Relaxed structures: Fr2Au6Se3S

In Fr2Au6Se3S, every Fr atom was replaced by Rb or Cs. Each began in the structure of Fr2Au6Se3S, and the atoms and the lattice relaxed within its symmetry.

Fr2Au6Se3S (Cm), relaxed in optPBE-vdW (VASP):
{"group": "Cm", "cell": {"a": 15.431, "b": 6.592, "c": 10.397, "beta": 132.31}, "sites": [["Au", "2a", 0.4976, 0, 0.7483], ["Au", "2a", 0.4988, 0, 0.2458], ["Au", "4b", 0.2501, 0.2501, 0.9972], ["Au", "4b", 0.2515, 0.2453, 0.5019], ["Fr", "2a", 0.0063, 0, 0.008], ["Fr", "2a", 0.4945, 0.5, 0.4969], ["S", "2a", 0.3342, 0, 0.4455], ["Se", "2a", 0.1664, 0.5, 0.5651], ["Se", "2a", 0.1666, 0.5, 0.0671], ["Se", "2a", 0.3323, 0, 0.9252]]}

Rb2Au6Se3S (Cm), relaxed in optPBE-vdW (VASP):
{"group": "Cm", "cell": {"a": 15.133, "b": 6.276, "c": 10.529, "beta": 134.05}, "sites": [["Au", "2a", 0.0021, 0.5, 0.7556], ["Au", "2a", 0.4998, 0, 0.25], ["Au", "4b", 0.2495, 0.2523, 0.5007], ["Au", "4b", 0.2497, 0.25, 0.0023], ["Rb", "2a", 0.0061, 0, 0.5027], ["Rb", "2a", 0.4928, 0.5, 0.9902], ["S", "2a", 0.1647, 0.5, 0.5624], ["Se", "2a", 0.1687, 0.5, 0.0856], ["Se", "2a", 0.332, 0, 0.9206], ["Se", "2a", 0.3353, 0, 0.4269]]}

Rb2Au6Se3S (Cm), relaxed in r2SCAN (our DFT code):
{"group": "Cm", "cell": {"a": 15.115, "b": 6.152, "c": 10.66, "beta": 134.8}, "sites": [["Au", "2a", 0.2502, 0.5, 0.2498], ["Au", "2a", 0.2538, 0, 0.7556], ["Au", "4b", 0.2505, 0.2516, 0.5008], ["Au", "4b", 0.2536, 0.2502, 0.0029], ["Rb", "2a", 0.4954, 0, 0.502], ["Rb", "2a", 0.4975, 0.5, 0.9896], ["S", "2a", 0.3931, 0.5, 0.5585], ["Se", "2a", 0.0938, 0.5, 0.9249], ["Se", "2a", 0.0947, 0, 0.4309], ["Se", "2a", 0.4134, 0, 0.0814]]}

Cs2Au6Se3S (Cm), relaxed in optPBE-vdW (VASP):
{"group": "Cm", "cell": {"a": 15.343, "b": 6.493, "c": 10.452, "beta": 132.9}, "sites": [["Au", "2a", 0.0015, 0.5, 0.2511], ["Au", "2a", 0.0016, 0.5, 0.7546], ["Au", "4b", 0.2487, 0.254, 0.4989], ["Au", "4b", 0.2498, 0.2499, 0.0025], ["Cs", "2a", 0.0056, 0, 0.5033], ["Cs", "2a", 0.4938, 0.5, 0.9921], ["S", "2a", 0.1654, 0.5, 0.5567], ["Se", "2a", 0.1681, 0.5, 0.0781], ["Se", "2a", 0.3329, 0, 0.929], ["Se", "2a", 0.334, 0, 0.4325]]}

Cs2Au6Se3S (Cm), relaxed in r2SCAN (our DFT code):
{"group": "Cm", "cell": {"a": 15.335, "b": 6.357, "c": 10.698, "beta": 134.17}, "sites": [["Au", "2a", 0.0013, 0.5, 0.2507], ["Au", "2a", 0.0016, 0.5, 0.7552], ["Au", "4b", 0.2484, 0.2496, 0.0032], ["Au", "4b", 0.2503, 0.2538, 0.4987], ["Cs", "2a", 0.0063, 0, 0.5018], ["Cs", "2a", 0.4926, 0.5, 0.9914], ["S", "2a", 0.1666, 0.5, 0.5523], ["Se", "2a", 0.1669, 0.5, 0.0744], ["Se", "2a", 0.3312, 0, 0.9336], ["Se", "2a", 0.336, 0, 0.437]]}

Cs2Au6Se3S (Cm), held on the lattice of Fr2Au6Se3S, relaxed in PBEsol (our DFT code):
{"group": "Cm", "cell": {"a": 15.219, "b": 6.224, "c": 10.76, "beta": 134.88}, "sites": [["Au", "2a", 0.2461, 0.5, 0.2445], ["Au", "2a", 0.2505, 0, 0.7499], ["Au", "4b", 0.244, 0.2493, 0.9963], ["Au", "4b", 0.2524, 0.247, 0.5011], ["Cs", "2a", 0.0006, 0, 0.0085], ["Cs", "2a", 0.005, 0.5, 0.4983], ["S", "2a", 0.1141, 0, 0.447], ["Se", "2a", 0.0896, 0.5, 0.9233], ["Se", "2a", 0.3989, 0, 0.0689], ["Se", "2a", 0.4023, 0.5, 0.5649]]}

Cs2Au6Se3S (Cm), held on the lattice of Fr2Au6Se3S, relaxed in optPBE-vdW (VASP):
{"group": "Cm", "cell": {"a": 15.428, "b": 6.592, "c": 10.384, "beta": 132.27}, "sites": [["Au", "2a", 0.0015, 0.5, 0.7547], ["Au", "2a", 0.002, 0.5, 0.2512], ["Au", "4b", 0.2484, 0.2546, 0.4983], ["Au", "4b", 0.2499, 0.2499, 0.0027], ["Cs", "2a", 0.0059, 0, 0.5038], ["Cs", "2a", 0.4934, 0.5, 0.9915], ["S", "2a", 0.1654, 0.5, 0.5542], ["Se", "2a", 0.1681, 0.5, 0.0756], ["Se", "2a", 0.3332, 0, 0.9319], ["Se", "2a", 0.3338, 0, 0.4351]]}

Cs2Au6Se3S (Cm), held on the lattice of Fr2Au6Se3S, relaxed in r2SCAN (our DFT code):
{"group": "Cm", "cell": {"a": 15.423, "b": 6.456, "c": 10.642, "beta": 133.58}, "sites": [["Au", "2a", 0.4983, 0, 0.2442], ["Au", "2a", 0.4983, 0, 0.7495], ["Au", "4b", 0.2496, 0.2456, 0.5022], ["Au", "4b", 0.2519, 0.2505, 0.9962], ["Cs", "2a", 0.0082, 0, 0.0096], ["Cs", "2a", 0.4933, 0.5, 0.4981], ["S", "2a", 0.3332, 0, 0.451], ["Se", "2a", 0.1635, 0.5, 0.5599], ["Se", "2a", 0.1692, 0.5, 0.0635], ["Se", "2a", 0.3333, 0, 0.9275]]}
